Relaxed structures from a DFT study of interstitial Cu at the Lomer edge dislocation in Ge (Fd-3m)

They can include metastable forms and reference structures, such as a clean host or a free molecule. Learned potentials proposed many of the starting structures, and made any amorphous part.

The defect in the dipole's cell (CuGe560, charge +3), relaxed in r2SCAN:
561
Lattice="19.962 -20.1924 -2.0262 19.9653 20.1924 1.9898 0 0 16.0607" pbc="T T T"
Ge 20.082 -17.999 0.002
Ge 22.18 -16.564 -0.016
Ge 18.19 -16.532 -0.02
Ge 20.497 -12.26 -0.019
Ge 24.503 -12.264 -0.023
Ge 16.596 -12.198 -0.017
Ge 12.661 -12.078 -0.015
Ge 10.646 -10.759 -0.01
Ge 14.669 -10.757 -0.016
Ge 18.568 -10.782 -0.019
Ge 22.504 -10.811 -0.023
Ge 26.568 -10.843 -0.025
Ge 8.635 -6.773 -0.006
Ge 12.633 -6.771 -0.013
Ge 16.514 -6.604 -0.017
Ge 20.39 -6.482 -0.023
Ge 24.418 -6.448 -0.024
Ge 28.534 -6.32 -0.021
Ge 32.626 -6.327 -0.018
Ge 10.636 -5.477 -0.007
Ge 6.769 -5.267 -0.005
Ge 14.505 -5.265 -0.011
Ge 18.354 -5.048 -0.019
Ge 22.332 -5.024 -0.023
Ge 26.386 -4.953 -0.024
Ge 34.78 -4.983 -0.004
Ge 30.573 -4.793 -0.019
Ge 9.394 -1.315 -0.008
Ge 11.884 -1.316 -0.006
Ge 5.651 -0.822 -0.002
Ge 15.639 -0.82 -0.015
Ge 1.644 -0.749 0
Ge 19.676 -0.741 -0.02
Ge 23.724 -0.685 -0.023
Ge 33.182 -0.657 -0.024
Ge 37.653 -0.631 -0.001
Ge 27.833 -0.549 -0.024
Ge 19.694 -19.433 1.989
Ge 18.362 -15.119 1.992
Ge 22.347 -15.14 1.993
Ge 20.402 -13.688 1.986
Ge 24.433 -13.726 1.986
Ge 16.526 -13.569 1.99
Ge 10.638 -9.423 1.996
Ge 14.662 -9.418 1.99
Ge 18.565 -9.389 1.989
Ge 22.499 -9.361 1.985
Ge 26.563 -9.343 1.985
Ge 30.596 -9.341 1.986
Ge 8.624 -8.104 2.002
Ge 12.658 -8.101 1.996
Ge 16.593 -7.973 1.992
Ge 20.492 -7.908 1.986
Ge 24.498 -7.913 1.984
Ge 28.571 -7.832 1.987
Ge 10.634 -4.176 1.999
Ge 6.861 -3.906 2.002
Ge 14.409 -3.905 1.996
Ge 18.16 -3.632 1.986
Ge 22.147 -3.59 1.983
Ge 26.258 -3.49 1.982
Ge 34.93 -3.486 1.975
Ge 30.563 -3.27 1.999
Ge 8.863 -2.601 1.999
Ge 12.409 -2.603 2.003
Ge 5.189 -2.216 2.005
Ge 16.088 -2.215 1.994
Ge 20.045 -2.147 1.99
Ge 24.066 -2.102 1.986
Ge 37.156 -2.093 1.97
Ge 28.226 -1.966 1.987
Ge 32.907 -2.02 2.016
Ge 8.278 1.973 2.004
Ge 13.006 1.97 1.997
Ge 4.117 2.119 2.009
Ge 17.174 2.111 1.994
Ge 21.2 2.157 1.989
Ge 25.159 2.225 1.985
Ge 36.072 2.244 2.03
Ge 28.842 2.609 1.972
Ge 32.395 2.611 1.994
Ge 10.64 3.244 2
Ge 6.31 3.502 2.003
Ge 14.977 3.494 1.999
Ge 19.095 3.599 1.997
Ge 23.086 3.643 1.993
Ge 26.84 3.914 1.98
Ge 34.39 3.924 1.974
Ge 30.617 4.183 1.977
Ge 8.618 7.83 2.001
Ge 12.665 7.827 1.999
Ge 16.745 7.919 1.997
Ge 20.754 7.919 1.993
Ge 24.655 7.984 1.986
Ge 28.591 8.111 1.979
Ge 10.64 9.337 2.001
Ge 14.675 9.343 2
Ge 18.744 9.37 1.997
Ge 22.682 9.4 1.99
Ge 26.586 9.429 1.986
Ge 24.724 13.582 1.987
Ge 16.811 13.734 1.999
Ge 20.854 13.696 1.995
Ge 18.905 15.146 2.017
Ge 22.889 15.137 1.991
Ge 20.055 -18.024 3.994
Ge 22.16 -16.582 3.992
Ge 18.173 -16.544 3.993
Ge 20.493 -12.263 3.995
Ge 24.504 -12.262 3.993
Ge 16.595 -12.199 3.998
Ge 12.659 -12.078 4
Ge 10.645 -10.759 4.006
Ge 14.667 -10.758 3.999
Ge 18.567 -10.783 3.996
Ge 22.502 -10.813 3.992
Ge 26.568 -10.843 3.992
Ge 8.636 -6.773 4.008
Ge 12.633 -6.771 4.002
Ge 16.516 -6.603 3.997
Ge 20.393 -6.481 3.991
Ge 24.423 -6.445 3.99
Ge 28.543 -6.315 3.996
Ge 32.653 -6.306 3.99
Ge 10.636 -5.477 4.008
Ge 6.77 -5.267 4.01
Ge 14.506 -5.264 4.005
Ge 18.356 -5.048 3.996
Ge 22.335 -5.023 3.992
Ge 26.394 -4.951 3.991
Ge 34.814 -4.951 3.99
Ge 30.589 -4.791 4.003
Ge 9.39 -1.314 4.007
Ge 11.882 -1.315 4.01
Ge 5.636 -0.821 4.013
Ge 15.638 -0.821 4
Ge 1.61 -0.741 4.016
Ge 19.675 -0.741 3.995
Ge 23.723 -0.684 3.992
Ge 37.502 -0.683 3.984
Ge 33.367 -0.559 3.988
Ge 27.829 -0.547 3.992
Ge 7.863 0.557 4.011
Ge 13.414 0.555 4.006
Ge 3.764 0.7 4.014
Ge 17.521 0.694 4.003
Ge 21.569 0.752 3.999
Ge 25.605 0.831 3.995
Ge 35.608 0.808 4
Ge 29.36 1.324 3.983
Ge 31.85 1.318 3.992
Ge 10.642 4.778 4.008
Ge 6.438 4.963 4.011
Ge 14.847 4.956 4.006
Ge 18.909 5.033 4.002
Ge 22.891 5.059 3.998
Ge 26.743 5.274 3.987
Ge 34.481 5.282 3.985
Ge 30.613 5.486 3.984
Ge 8.593 6.313 4.009
Ge 12.691 6.309 4.007
Ge 16.819 6.452 4.006
Ge 20.852 6.492 4.003
Ge 24.732 6.614 3.994
Ge 28.615 6.781 3.988
Ge 32.612 6.784 3.983
Ge 14.674 10.846 4.008
Ge 18.745 10.822 4.004
Ge 22.682 10.792 3.998
Ge 26.58 10.769 3.992
Ge 24.653 12.212 3.995
Ge 16.74 12.271 4.009
Ge 20.754 12.271 4.003
Ge 12.655 12.356 4.017
Ge 19.1 16.597 4.008
Ge 23.081 16.553 3.998
Ge 21.206 18.045 3.999
Ge 19.691 -19.433 5.998
Ge 18.358 -15.124 6
Ge 22.342 -15.145 5.996
Ge 20.398 -13.692 5.999
Ge 24.429 -13.73 5.996
Ge 16.524 -13.571 6.004
Ge 10.637 -9.422 6.011
Ge 14.663 -9.417 6.004
Ge 18.566 -9.388 6.002
Ge 22.502 -9.359 5.997
Ge 26.567 -9.34 5.999
Ge 30.605 -9.332 5.998
Ge 8.624 -8.103 6.017
Ge 12.658 -8.101 6.011
Ge 16.594 -7.973 6.006
Ge 20.493 -7.907 6
Ge 24.501 -7.911 5.997
Ge 28.576 -7.828 6.001
Ge 10.634 -4.176 6.014
Ge 6.861 -3.906 6.017
Ge 14.409 -3.905 6.011
Ge 18.16 -3.632 6.001
Ge 22.15 -3.589 5.998
Ge 26.265 -3.487 5.997
Ge 34.948 -3.487 5.995
Ge 30.6 -3.24 5.999
Ge 8.862 -2.602 6.014
Ge 12.409 -2.602 6.018
Ge 5.187 -2.217 6.02
Ge 16.089 -2.215 6.009
Ge 20.046 -2.147 6.005
Ge 24.07 -2.101 6.001
Ge 37.149 -2.107 5.987
Ge 28.237 -1.964 5.999
Ge 32.969 -1.972 5.998
Ge 8.274 1.972 6.018
Ge 13.005 1.97 6.013
Ge 4.109 2.117 6.021
Ge 17.174 2.111 6.009
Ge 21.199 2.158 6.004
Ge 25.156 2.226 6
Ge 36.062 2.229 5.993
Ge 28.837 2.612 5.99
Ge 32.385 2.612 5.994
Ge 10.638 3.242 6.015
Ge 6.305 3.5 6.017
Ge 14.977 3.494 6.014
Ge 19.094 3.599 6.012
Ge 23.084 3.644 6.008
Ge 26.837 3.916 5.997
Ge 34.387 3.916 5.989
Ge 30.611 4.186 5.992
Ge 8.617 7.829 6.018
Ge 12.665 7.827 6.016
Ge 16.745 7.919 6.013
Ge 20.754 7.919 6.009
Ge 24.655 7.983 6.001
Ge 28.591 8.111 5.995
Ge 10.64 9.334 6.019
Ge 14.676 9.343 6.016
Ge 18.744 9.37 6.012
Ge 22.682 9.399 6.006
Ge 26.586 9.429 6.001
Ge 24.725 13.583 6.002
Ge 16.823 13.742 6.013
Ge 20.854 13.702 6.008
Ge 22.891 15.137 6.005
Ge 18.912 15.16 6.013
Ge 20.068 -18.009 7.992
Ge 22.169 -16.574 8.001
Ge 18.176 -16.541 8.008
Ge 20.498 -12.258 8.002
Ge 24.503 -12.264 8.002
Ge 16.595 -12.197 8.008
Ge 12.659 -12.077 8.013
Ge 10.645 -10.758 8.02
Ge 14.668 -10.757 8.013
Ge 18.568 -10.782 8.009
Ge 22.505 -10.81 8.002
Ge 26.568 -10.845 8.002
Ge 8.637 -6.773 8.024
Ge 12.634 -6.771 8.017
Ge 16.516 -6.604 8.012
Ge 20.394 -6.481 8.006
Ge 24.425 -6.445 8.004
Ge 28.551 -6.306 8.005
Ge 32.656 -6.302 8.005
Ge 10.637 -5.477 8.023
Ge 6.771 -5.268 8.024
Ge 14.506 -5.264 8.019
Ge 18.356 -5.048 8.011
Ge 22.336 -5.023 8.007
Ge 26.397 -4.95 8.004
Ge 34.816 -4.952 8.001
Ge 30.601 -4.775 8.004
Ge 9.39 -1.314 8.022
Ge 11.882 -1.315 8.025
Ge 5.636 -0.821 8.027
Ge 15.638 -0.821 8.015
Ge 1.608 -0.741 8.027
Ge 19.675 -0.741 8.01
Ge 23.723 -0.684 8.006
Ge 37.499 -0.678 7.986
Ge 27.83 -0.546 8.004
Ge 33.385 -0.546 7.998
Ge 7.862 0.557 8.025
Ge 13.413 0.555 8.021
Ge 3.762 0.698 8.027
Ge 17.521 0.694 8.018
Ge 21.569 0.752 8.014
Ge 25.605 0.831 8.009
Ge 35.616 0.828 7.998
Ge 29.363 1.323 7.998
Ge 31.855 1.322 7.998
Ge 10.641 4.777 8.023
Ge 6.437 4.962 8.025
Ge 14.847 4.956 8.021
Ge 18.909 5.033 8.018
Ge 22.889 5.06 8.013
Ge 26.742 5.275 8.004
Ge 34.479 5.279 7.996
Ge 30.611 5.486 8
Ge 8.592 6.311 8.024
Ge 12.691 6.308 8.022
Ge 16.819 6.452 8.021
Ge 20.851 6.493 8.018
Ge 24.731 6.614 8.01
Ge 28.614 6.781 8.005
Ge 32.611 6.782 7.998
Ge 14.679 10.85 8.022
Ge 18.747 10.824 8.019
Ge 22.682 10.794 8.012
Ge 26.58 10.769 8.007
Ge 24.654 12.212 8.009
Ge 16.745 12.275 8.021
Ge 20.755 12.275 8.015
Ge 12.668 12.369 8.025
Ge 19.101 16.596 8.019
Ge 23.08 16.554 8.012
Ge 21.204 18.041 8.012
Ge 19.724 -19.408 9.996
Ge 18.373 -15.105 10.001
Ge 22.35 -15.138 10.006
Ge 20.41 -13.679 10.009
Ge 24.435 -13.725 10.009
Ge 16.528 -13.565 10.016
Ge 10.638 -9.423 10.027
Ge 14.663 -9.418 10.02
Ge 18.566 -9.39 10.017
Ge 22.501 -9.361 10.011
Ge 26.564 -9.345 10.008
Ge 30.604 -9.332 10.013
Ge 8.624 -8.104 10.032
Ge 12.658 -8.101 10.026
Ge 16.594 -7.974 10.021
Ge 20.493 -7.909 10.015
Ge 24.499 -7.913 10.011
Ge 28.571 -7.833 10.005
Ge 10.635 -4.176 10.029
Ge 6.862 -3.906 10.032
Ge 14.409 -3.905 10.026
Ge 18.16 -3.633 10.016
Ge 22.149 -3.59 10.013
Ge 26.263 -3.487 10.01
Ge 34.952 -3.469 9.997
Ge 30.596 -3.24 10.011
Ge 8.863 -2.602 10.029
Ge 12.409 -2.602 10.033
Ge 5.189 -2.217 10.034
Ge 16.089 -2.215 10.024
Ge 20.046 -2.147 10.02
Ge 24.068 -2.101 10.015
Ge 37.16 -2.096 9.991
Ge 28.234 -1.963 10.011
Ge 32.967 -1.965 10.003
Ge 8.275 1.972 10.032
Ge 13.005 1.97 10.028
Ge 4.112 2.117 10.033
Ge 17.174 2.111 10.024
Ge 21.198 2.158 10.019
Ge 25.156 2.226 10.014
Ge 36.063 2.229 10.003
Ge 28.838 2.61 10.005
Ge 32.387 2.612 10.002
Ge 10.639 3.242 10.03
Ge 6.307 3.5 10.031
Ge 14.977 3.494 10.029
Ge 19.094 3.599 10.027
Ge 23.084 3.644 10.023
Ge 26.837 3.915 10.013
Ge 34.389 3.917 10.004
Ge 30.612 4.184 10.009
Ge 8.62 7.831 10.03
Ge 12.667 7.828 10.029
Ge 16.745 7.92 10.028
Ge 20.753 7.92 10.025
Ge 24.655 7.984 10.016
Ge 28.591 8.112 10.011
Ge 10.644 9.339 10.031
Ge 14.677 9.345 10.029
Ge 18.743 9.373 10.028
Ge 22.682 9.4 10.02
Ge 26.586 9.429 10.017
Ge 24.726 13.582 10.017
Ge 16.825 13.743 10.028
Ge 20.855 13.702 10.023
Ge 22.892 15.136 10.019
Ge 18.915 15.161 10.024
Ge 20.087 -17.991 11.997
Ge 22.185 -16.562 12.015
Ge 18.209 -16.506 12.011
Ge 20.497 -12.26 12.022
Ge 24.504 -12.263 12.02
Ge 16.597 -12.199 12.025
Ge 12.661 -12.077 12.03
Ge 10.646 -10.759 12.036
Ge 14.669 -10.758 12.029
Ge 18.569 -10.782 12.025
Ge 22.504 -10.811 12.02
Ge 26.569 -10.843 12.018
Ge 8.636 -6.773 12.039
Ge 12.634 -6.772 12.033
Ge 16.515 -6.605 12.027
Ge 20.391 -6.482 12.021
Ge 24.419 -6.448 12.018
Ge 28.534 -6.323 12.01
Ge 32.647 -6.301 12.024
Ge 10.637 -5.477 12.038
Ge 6.771 -5.268 12.039
Ge 14.506 -5.265 12.034
Ge 18.355 -5.048 12.026
Ge 22.333 -5.024 12.022
Ge 26.388 -4.952 12.016
Ge 34.814 -4.941 11.992
Ge 30.573 -4.798 12.001
Ge 9.391 -1.314 12.037
Ge 11.882 -1.315 12.04
Ge 5.641 -0.821 12.041
Ge 15.638 -0.821 12.03
Ge 1.618 -0.741 12.038
Ge 19.674 -0.741 12.025
Ge 23.721 -0.684 12.021
Ge 33.369 -0.56 12.019
Ge 37.54 -0.637 11.966
Ge 27.824 -0.546 12.015
Ge 7.866 0.558 12.04
Ge 13.414 0.554 12.036
Ge 3.771 0.701 12.042
Ge 17.521 0.694 12.033
Ge 21.568 0.752 12.028
Ge 25.603 0.832 12.023
Ge 35.622 0.827 12.018
Ge 29.361 1.321 12.014
Ge 31.854 1.32 12.005
Ge 10.643 4.778 12.037
Ge 6.44 4.963 12.038
Ge 14.848 4.956 12.036
Ge 18.91 5.033 12.033
Ge 22.891 5.06 12.028
Ge 26.744 5.275 12.019
Ge 34.483 5.286 12.006
Ge 30.614 5.488 12.014
Ge 8.595 6.313 12.037
Ge 12.692 6.309 12.036
Ge 16.819 6.452 12.036
Ge 20.852 6.492 12.033
Ge 24.733 6.614 12.026
Ge 28.616 6.781 12.02
Ge 32.613 6.786 12.012
Ge 14.677 10.85 12.037
Ge 18.745 10.826 12.036
Ge 22.682 10.794 12.027
Ge 26.58 10.769 12.023
Ge 24.654 12.212 12.025
Ge 16.742 12.278 12.036
Ge 20.755 12.274 12.028
Ge 12.667 12.37 12.038
Ge 19.105 16.6 12.029
Ge 23.083 16.553 12.026
Ge 21.209 18.043 12.023
Ge 19.803 -19.361 14.028
Ge 18.369 -15.113 14.034
Ge 22.348 -15.141 14.031
Ge 20.407 -13.683 14.032
Ge 24.434 -13.726 14.028
Ge 16.529 -13.567 14.035
Ge 10.638 -9.423 14.042
Ge 14.663 -9.418 14.035
Ge 18.566 -9.39 14.033
Ge 22.5 -9.361 14.028
Ge 26.564 -9.343 14.027
Ge 30.598 -9.336 14.025
Ge 8.624 -8.103 14.048
Ge 12.658 -8.101 14.042
Ge 16.594 -7.973 14.037
Ge 20.492 -7.908 14.031
Ge 24.499 -7.912 14.028
Ge 28.572 -7.829 14.025
Ge 10.634 -4.177 14.045
Ge 6.863 -3.908 14.047
Ge 14.408 -3.906 14.041
Ge 18.157 -3.633 14.031
Ge 22.14 -3.592 14.028
Ge 26.237 -3.495 14.026
Ge 34.819 -3.528 14.05
Ge 30.489 -3.294 14.013
Ge 8.863 -2.601 14.045
Ge 12.409 -2.603 14.048
Ge 16.087 -2.215 14.04
Ge 20.041 -2.147 14.035
Ge 24.056 -2.102 14.03
Ge 28.193 -1.967 14.025
Ge 32.806 -2.024 13.982
Ge 37.312 -2.028 13.989
Ge 8.28 1.973 14.047
Ge 13.006 1.97 14.043
Ge 4.121 2.119 14.048
Ge 17.175 2.111 14.039
Ge 21.201 2.158 14.034
Ge 25.161 2.226 14.03
Ge 36.109 2.271 13.983
Ge 28.846 2.612 14.021
Ge 32.405 2.616 13.999
Ge 10.642 3.244 14.045
Ge 6.313 3.503 14.046
Ge 14.978 3.494 14.044
Ge 19.096 3.599 14.042
Ge 23.087 3.643 14.038
Ge 26.842 3.914 14.028
Ge 34.403 3.927 14.014
Ge 30.622 4.184 14.022
Ge 8.618 7.83 14.045
Ge 12.665 7.827 14.044
Ge 16.745 7.919 14.043
Ge 20.754 7.919 14.039
Ge 24.655 7.984 14.032
Ge 28.592 8.111 14.026
Ge 10.641 9.336 14.044
Ge 14.676 9.344 14.043
Ge 18.744 9.37 14.042
Ge 22.682 9.4 14.035
Ge 26.586 9.429 14.032
Ge 24.726 13.582 14.032
Ge 16.822 13.744 14.049
Ge 20.856 13.7 14.037
Ge 22.892 15.136 14.033
Ge 18.913 15.157 14.028
Ge 5.193 -2.215 14.05
Cu 35.3 -1.298 15.099
Ge 17.522 0.695 16.048
Ge 21.57 0.752 16.044
Ge 25.608 0.831 16.04
Ge 35.755 0.926 16.021
Ge 29.373 1.32 16.026
Ge 31.876 1.364 16.022
Ge 18.91 5.033 16.048
Ge 22.892 5.059 16.043
Ge 26.744 5.275 16.033
Ge 34.485 5.282 16.025
Ge 30.616 5.486 16.03
Ge 20.852 6.492 16.048
Ge 24.733 6.614 16.04
Ge 28.617 6.78 16.034
Ge 32.615 6.784 16.029
Ge 18.745 10.823 16.049
Ge 22.681 10.794 16.043
Ge 26.58 10.769 16.038
Ge 24.653 12.212 16.04
Ge 20.753 12.274 16.044
Ge 23.088 16.55 16.042
Ge 21.216 18.047 16.039
Ge 7.872 0.559 16.056
Ge 13.414 0.555 16.051
Ge 3.786 0.704 16.059
Ge 10.642 4.778 16.053
Ge 6.44 4.963 16.055
Ge 14.848 4.956 16.051
Ge 8.594 6.313 16.053
Ge 12.691 6.309 16.052
Ge 16.819 6.452 16.051
Ge 14.674 10.847 16.052
Ge 16.74 12.271 16.051
Ge 12.66 12.363 16.052
Ge 19.14 16.548 16.061
